Relaxed structures: Fm-3m KF(100) on Pnma Sr3SiO(010)

4 cells of KF(100) on 1 of Sr3SiO(010), with [01-1] along [100]; the film is strained by −4.6% and −4.8% in the plane and +1.8% along its normal. The learned potential PET-MAD placed the film on the substrate, for up to three pairs of terminations. DFT then relaxed up to 6 Å on each side of the interface, with the rest of the substrate held and the rest of the film rigid, and the same atoms of each slab alone.

The interface (28 F, 28 K, 10 O, 10 Si and 30 Sr atoms), relaxed in r2SCAN+rVV10:
106
Lattice="7.1072 0 0 0 7.1204 0 0 0 57.6" pbc="T T F"
O 3.628 3.911 6.903
Sr 5.492 5.003 7.103
Sr 2.027 5.37 7.155
Sr 3.47 2.804 8.944
Sr 7.014 0.597 9.215
Si 3.832 6.901 9.247
Si 0.224 3.663 9.279
Sr 5.518 5.107 11.372
Sr 1.991 5.497 11.359
O 0.019 0.048 11.687
O 3.568 3.507 11.754
Sr 5.12 1.578 12.031
Sr 1.601 1.992 12.036
Si 3.437 0.025 14.231
Si 6.99 3.535 14.231
Sr 3.598 3.958 14.231
Sr 0.044 6.723 14.231
Sr 5.154 1.602 16.455
Sr 1.6 1.958 16.455
O 0 0 16.745
O 3.554 3.56 16.745
Sr 5.507 5.162 17.035
Sr 1.954 5.519 17.035
Sr 7.063 0.398 19.259
Sr 3.509 3.163 19.259
Si 0.117 3.585 19.259
Si 3.671 7.096 19.259
Sr 5.507 5.162 21.483
Sr 1.954 5.519 21.483
O 0 0 21.773
O 3.554 3.56 21.773
Sr 5.154 1.602 22.063
Sr 1.6 1.958 22.063
Si 3.437 0.025 24.287
Si 6.99 3.535 24.287
Sr 3.598 3.958 24.287
Sr 0.044 6.723 24.287
Sr 5.163 1.621 26.462
Sr 1.634 1.981 26.456
O 0.025 0.062 26.835
O 3.579 3.532 26.776
Sr 5.498 5.168 27.122
Sr 1.983 5.498 27.14
Si 0.216 3.681 29.21
Sr 7.088 0.612 29.259
Si 3.788 6.949 29.297
Sr 3.532 2.907 29.451
Sr 5.493 5.069 31.345
Sr 2.045 5.306 31.382
O 3.682 3.778 31.683
K 3.879 1.446 33.013
F 5.878 6.041 33.515
F 2.084 6.157 33.644
K 0.36 0.882 34.228
K 3.914 4.442 34.414
F 5.696 2.652 34.48
K 0.422 4.342 34.547
F 2.18 2.588 34.597
F 0.397 0.826 36.979
K 2.217 2.599 37.14
K 5.709 2.612 37.076
F 0.419 4.452 37.117
F 3.961 4.462 37.075
K 2.208 6.245 37.137
K 5.729 6.22 37.193
F 3.98 0.826 37.304
K 0.416 0.868 39.83
K 3.969 0.868 39.83
F 2.192 2.648 39.83
F 5.746 2.648 39.83
K 0.416 4.428 39.83
K 3.969 4.428 39.83
F 2.192 6.208 39.83
F 5.746 6.208 39.83
F 0.416 0.868 42.515
F 3.969 0.868 42.515
K 2.192 2.648 42.515
K 5.746 2.648 42.515
F 0.416 4.428 42.515
F 3.969 4.428 42.515
K 2.192 6.208 42.515
K 5.746 6.208 42.515
K 0.416 0.868 45.199
K 3.969 0.868 45.199
F 2.192 2.648 45.199
F 5.746 2.648 45.199
K 0.416 4.428 45.199
K 3.969 4.428 45.199
F 2.192 6.208 45.199
F 5.746 6.208 45.199
F 0.425 0.876 47.893
F 3.979 0.876 47.893
K 2.201 2.655 47.889
K 5.755 2.655 47.889
F 0.425 4.436 47.893
F 3.979 4.436 47.893
K 2.201 6.215 47.889
K 5.755 6.215 47.889
K 0.416 0.867 50.582
K 3.97 0.867 50.582
F 2.193 2.647 50.561
F 5.747 2.647 50.561
K 0.416 4.428 50.582
K 3.97 4.428 50.582
F 2.193 6.207 50.561
F 5.747 6.207 50.561

The strained slab of Fm-3m KF(100) alone (28 F and 28 K atoms), relaxed in r2SCAN+rVV10:
56
Lattice="7.1072 0 0 0 7.1204 0 0 0 30.24" pbc="T T F"
K 0.475 0.913 7.051
K 4.029 0.913 7.051
F 2.252 2.692 7.075
F 5.805 2.692 7.075
K 0.475 4.473 7.051
K 4.029 4.473 7.051
F 2.252 6.252 7.075
F 5.805 6.252 7.075
F 0.474 0.913 9.745
F 4.028 0.913 9.745
K 2.252 2.693 9.75
K 5.805 2.693 9.75
F 0.474 4.474 9.745
F 4.028 4.474 9.745
K 2.252 6.253 9.75
K 5.805 6.253 9.75
K 0.475 0.912 12.437
K 4.029 0.912 12.437
F 2.252 2.692 12.437
F 5.806 2.692 12.437
K 0.475 4.473 12.437
K 4.029 4.473 12.437
F 2.252 6.253 12.437
F 5.806 6.253 12.437
F 0.475 0.912 15.121
F 4.029 0.912 15.121
K 2.252 2.692 15.121
K 5.806 2.692 15.121
F 0.475 4.473 15.121
F 4.029 4.473 15.121
K 2.252 6.253 15.121
K 5.806 6.253 15.121
K 0.475 0.912 17.806
K 4.029 0.912 17.806
F 2.252 2.692 17.806
F 5.806 2.692 17.806
K 0.475 4.473 17.806
K 4.029 4.473 17.806
F 2.252 6.253 17.806
F 5.806 6.253 17.806
F 0.484 0.92 20.499
F 4.038 0.92 20.499
K 2.261 2.699 20.496
K 5.814 2.699 20.496
F 0.484 4.481 20.499
F 4.038 4.481 20.499
K 2.261 6.26 20.496
K 5.814 6.26 20.496
K 0.476 0.912 23.189
K 4.029 0.912 23.189
F 2.252 2.692 23.167
F 5.806 2.692 23.167
K 0.476 4.472 23.189
K 4.029 4.472 23.189
F 2.252 6.252 23.167
F 5.806 6.252 23.167
